Relaxed structures from a DFT study of HI adsorbed on Mo(110)

They can include metastable forms and reference structures, such as a clean host or a free molecule. Learned potentials proposed many of the starting structures, and made any amorphous part.

A slab (HIMo64), relaxed in rev-vdW-DF2 with the first 32 atoms held:
66
Lattice="10.9074 0 0 -3.6358 10.2836 0 0 0 25" pbc="T T F"
Mo 0 0 6
Mo 2.727 0 6
Mo 5.454 0 6
Mo 8.181 0 6
Mo -0.909 2.571 6
Mo 1.818 2.571 6
Mo 4.545 2.571 6
Mo 7.272 2.571 6
Mo -1.818 5.142 6
Mo 0.909 5.142 6
Mo 3.636 5.142 6
Mo 6.363 5.142 6
Mo -2.727 7.713 6
Mo 0 7.713 6
Mo 2.727 7.713 6
Mo 5.454 7.713 6
Mo 0.909 1.285 8.226
Mo 3.636 1.285 8.226
Mo 6.363 1.285 8.226
Mo 9.089 1.285 8.226
Mo 0 3.856 8.226
Mo 2.727 3.856 8.226
Mo 5.454 3.856 8.226
Mo 8.181 3.856 8.226
Mo -0.909 6.427 8.226
Mo 1.818 6.427 8.226
Mo 4.545 6.427 8.226
Mo 7.272 6.427 8.226
Mo -1.818 8.998 8.226
Mo 0.909 8.998 8.226
Mo 3.636 8.998 8.226
Mo 6.363 8.998 8.226
Mo 8.193 0.004 10.453
Mo 1.818 2.571 10.46
Mo 4.541 2.574 10.454
Mo 7.27 2.571 10.469
Mo 9.997 2.57 10.465
Mo -1.817 5.142 10.467
Mo 0.908 5.137 10.458
Mo 3.638 5.141 10.455
Mo 6.361 5.142 10.462
Mo -0.01 7.707 10.458
Mo 2.723 7.717 10.474
Mo 5.449 7.717 10.463
Mo 8.179 7.714 10.46
Mo -3.634 10.282 10.459
Mo -0.906 10.28 10.462
Mo 1.82 10.277 10.477
Mo 0.908 1.289 12.598
Mo 3.63 1.308 12.606
Mo 6.359 1.322 12.57
Mo 9.102 1.286 12.599
Mo 2.732 3.849 12.608
Mo -0.003 3.858 12.603
Mo 5.445 3.871 12.606
Mo 8.189 3.859 12.607
Mo -0.921 6.428 12.603
Mo 1.817 6.386 12.572
Mo 4.549 6.405 12.61
Mo 7.271 6.426 12.599
Mo -1.815 8.998 12.604
Mo 0.856 9.039 12.647
Mo 3.686 8.966 12.645
Mo 6.358 9.002 12.604
I 2.292 8.768 15.074
H 5.904 0.023 15.864

A slab (HIMo64), relaxed in rev-vdW-DF2 with the first 32 atoms held:
66
Lattice="10.9074 0 0 -3.6358 10.2836 0 0 0 25" pbc="T T F"
Mo 0 0 6
Mo 2.727 0 6
Mo 5.454 0 6
Mo 8.181 0 6
Mo -0.909 2.571 6
Mo 1.818 2.571 6
Mo 4.545 2.571 6
Mo 7.272 2.571 6
Mo -1.818 5.142 6
Mo 0.909 5.142 6
Mo 3.636 5.142 6
Mo 6.363 5.142 6
Mo -2.727 7.713 6
Mo 0 7.713 6
Mo 2.727 7.713 6
Mo 5.454 7.713 6
Mo 0.909 1.285 8.226
Mo 3.636 1.285 8.226
Mo 6.363 1.285 8.226
Mo 9.089 1.285 8.226
Mo 0 3.856 8.226
Mo 2.727 3.856 8.226
Mo 5.454 3.856 8.226
Mo 8.181 3.856 8.226
Mo -0.909 6.427 8.226
Mo 1.818 6.427 8.226
Mo 4.545 6.427 8.226
Mo 7.272 6.427 8.226
Mo -1.818 8.998 8.226
Mo 0.909 8.998 8.226
Mo 3.636 8.998 8.226
Mo 6.363 8.998 8.226
Mo 2.725 0.002 10.455
Mo 8.173 0 10.477
Mo -0.909 2.57 10.469
Mo 1.818 2.57 10.462
Mo 4.55 2.568 10.463
Mo 7.271 2.584 10.453
Mo 0.908 5.143 10.466
Mo 3.638 5.141 10.46
Mo 6.361 5.143 10.459
Mo 9.089 5.139 10.465
Mo -2.728 7.713 10.46
Mo -0.004 7.71 10.458
Mo 2.724 7.701 10.458
Mo 5.449 7.714 10.461
Mo -3.632 10.28 10.454
Mo 1.823 10.282 10.475
Mo 0.925 1.282 12.606
Mo 3.614 1.281 12.61
Mo 6.316 1.322 12.644
Mo 9.124 1.294 12.57
Mo -0.001 3.865 12.607
Mo 2.726 3.855 12.599
Mo 5.459 3.852 12.604
Mo 8.177 3.869 12.599
Mo -0.906 6.425 12.602
Mo 1.822 6.416 12.604
Mo 4.544 6.429 12.604
Mo 7.274 6.427 12.597
Mo -1.828 9 12.608
Mo 0.87 8.984 12.572
Mo 3.693 8.961 12.647
Mo 6.386 9.001 12.606
I 2.963 10.228 15.073
H 8.065 0.431 15.851

A slab (HIMo64), relaxed in rev-vdW-DF2 with the first 32 atoms held:
66
Lattice="10.9074 0 0 -3.6358 10.2836 0 0 0 25" pbc="T T F"
Mo 0 0 6
Mo 2.727 0 6
Mo 5.454 0 6
Mo 8.181 0 6
Mo -0.909 2.571 6
Mo 1.818 2.571 6
Mo 4.545 2.571 6
Mo 7.272 2.571 6
Mo -1.818 5.142 6
Mo 0.909 5.142 6
Mo 3.636 5.142 6
Mo 6.363 5.142 6
Mo -2.727 7.713 6
Mo 0 7.713 6
Mo 2.727 7.713 6
Mo 5.454 7.713 6
Mo 0.909 1.285 8.226
Mo 3.636 1.285 8.226
Mo 6.363 1.285 8.226
Mo 9.089 1.285 8.226
Mo 0 3.856 8.226
Mo 2.727 3.856 8.226
Mo 5.454 3.856 8.226
Mo 8.181 3.856 8.226
Mo -0.909 6.427 8.226
Mo 1.818 6.427 8.226
Mo 4.545 6.427 8.226
Mo 7.272 6.427 8.226
Mo -1.818 8.998 8.226
Mo 0.909 8.998 8.226
Mo 3.636 8.998 8.226
Mo 6.363 8.998 8.226
Mo 2.728 0 10.462
Mo 5.452 0.001 10.455
Mo 8.181 0.005 10.458
Mo 10.906 0 10.467
Mo -0.907 2.572 10.465
Mo 1.819 2.571 10.469
Mo 4.549 2.568 10.454
Mo 7.271 2.571 10.46
Mo 0.896 5.138 10.453
Mo 3.633 5.149 10.477
Mo 6.359 5.146 10.461
Mo 9.087 5.143 10.459
Mo -2.725 7.711 10.46
Mo 0.005 7.708 10.463
Mo 2.73 7.708 10.475
Mo 5.464 7.719 10.458
Mo 0.9 1.283 12.607
Mo 3.645 1.271 12.606
Mo 6.357 1.294 12.608
Mo 9.093 1.283 12.602
Mo 2.73 3.82 12.57
Mo 5.459 3.833 12.606
Mo -0.013 3.855 12.599
Mo 8.181 3.853 12.598
Mo -0.904 6.423 12.604
Mo 4.599 6.386 12.647
Mo 7.269 6.428 12.604
Mo 1.767 6.458 12.644
Mo -1.818 9 12.599
Mo 0.906 9.02 12.61
Mo 3.636 9.04 12.572
Mo 6.375 8.997 12.604
I 3.161 6.645 15.074
H 3.183 5.097 15.843

A slab (HIMo64), relaxed in rev-vdW-DF2 with the first 32 atoms held:
66
Lattice="10.9074 0 0 -3.6358 10.2836 0 0 0 25" pbc="T T F"
Mo 0 0 6
Mo 2.727 0 6
Mo 5.454 0 6
Mo 8.181 0 6
Mo -0.909 2.571 6
Mo 1.818 2.571 6
Mo 4.545 2.571 6
Mo 7.272 2.571 6
Mo -1.818 5.142 6
Mo 0.909 5.142 6
Mo 3.636 5.142 6
Mo 6.363 5.142 6
Mo -2.727 7.713 6
Mo 0 7.713 6
Mo 2.727 7.713 6
Mo 5.454 7.713 6
Mo 0.909 1.285 8.226
Mo 3.636 1.285 8.226
Mo 6.363 1.285 8.226
Mo 9.089 1.285 8.226
Mo 0 3.856 8.226
Mo 2.727 3.856 8.226
Mo 5.454 3.856 8.226
Mo 8.181 3.856 8.226
Mo -0.909 6.427 8.226
Mo 1.818 6.427 8.226
Mo 4.545 6.427 8.226
Mo 7.272 6.427 8.226
Mo -1.818 8.998 8.226
Mo 0.909 8.998 8.226
Mo 3.636 8.998 8.226
Mo 6.363 8.998 8.226
Mo 2.734 0 10.477
Mo 5.449 0.002 10.475
Mo 10.904 0.003 10.454
Mo -0.908 2.571 10.46
Mo 1.823 2.569 10.462
Mo 4.547 2.582 10.458
Mo 7.276 2.573 10.458
Mo -1.818 5.144 10.465
Mo 0.911 5.141 10.459
Mo 3.634 5.143 10.46
Mo 6.363 5.141 10.467
Mo -2.727 7.714 10.469
Mo 0 7.699 10.453
Mo 2.721 7.716 10.463
Mo 5.453 7.714 10.462
Mo 4.546 10.282 10.455
Mo 0.886 1.283 12.606
Mo 3.579 1.323 12.647
Mo 6.402 1.3 12.572
Mo 9.1 1.283 12.608
Mo -0.003 3.857 12.598
Mo 2.728 3.854 12.604
Mo 5.449 3.868 12.604
Mo 8.178 3.859 12.602
Mo -0.905 6.415 12.599
Mo 1.812 6.431 12.604
Mo 4.546 6.428 12.599
Mo 7.272 6.419 12.607
Mo -1.853 8.989 12.57
Mo 0.955 8.962 12.644
Mo 3.658 9.003 12.61
Mo 6.346 9.002 12.606
I 4.311 0.057 15.074
H -0.788 9.854 15.856

A slab (HIMo64), relaxed in rev-vdW-DF2 with the first 32 atoms held:
66
Lattice="10.9074 0 0 -3.6358 10.2836 0 0 0 25" pbc="T T F"
Mo 0 0 6
Mo 2.727 0 6
Mo 5.454 0 6
Mo 8.181 0 6
Mo -0.909 2.571 6
Mo 1.818 2.571 6
Mo 4.545 2.571 6
Mo 7.272 2.571 6
Mo -1.818 5.142 6
Mo 0.909 5.142 6
Mo 3.636 5.142 6
Mo 6.363 5.142 6
Mo -2.727 7.713 6
Mo 0 7.713 6
Mo 2.727 7.713 6
Mo 5.454 7.713 6
Mo 0.909 1.285 8.226
Mo 3.636 1.285 8.226
Mo 6.363 1.285 8.226
Mo 9.089 1.285 8.226
Mo 0 3.856 8.226
Mo 2.727 3.856 8.226
Mo 5.454 3.856 8.226
Mo 8.181 3.856 8.226
Mo -0.909 6.427 8.226
Mo 1.818 6.427 8.226
Mo 4.545 6.427 8.226
Mo 7.272 6.427 8.226
Mo -1.818 8.998 8.226
Mo 0.909 8.998 8.226
Mo 3.636 8.998 8.226
Mo 6.363 8.998 8.226
Mo 8.196 0.011 10.439
Mo 0.904 5.124 10.439
Mo -0.908 2.57 10.463
Mo 1.821 2.57 10.46
Mo 4.545 2.566 10.453
Mo 7.271 2.568 10.466
Mo -1.816 5.143 10.466
Mo 3.628 5.147 10.466
Mo 6.357 5.145 10.468
Mo -2.722 7.713 10.454
Mo 0.007 7.709 10.476
Mo 2.721 7.717 10.471
Mo 5.446 7.717 10.466
Mo -3.634 10.281 10.46
Mo -0.906 10.281 10.461
Mo 1.824 10.278 10.476
Mo 0.908 1.285 12.596
Mo 3.648 1.294 12.607
Mo 6.364 1.311 12.594
Mo 9.104 1.282 12.604
Mo 0.008 3.845 12.603
Mo 5.471 3.842 12.622
Mo 8.218 3.83 12.599
Mo 2.716 3.867 12.599
Mo -0.933 6.417 12.594
Mo 1.837 6.387 12.615
Mo 4.565 6.414 12.622
Mo 7.291 6.414 12.624
Mo -1.822 8.982 12.607
Mo 3.68 8.993 12.616
Mo 6.348 9.005 12.598
Mo 0.827 9.056 12.649
H 5.831 5.517 13.746
I 2.245 8.053 14.89
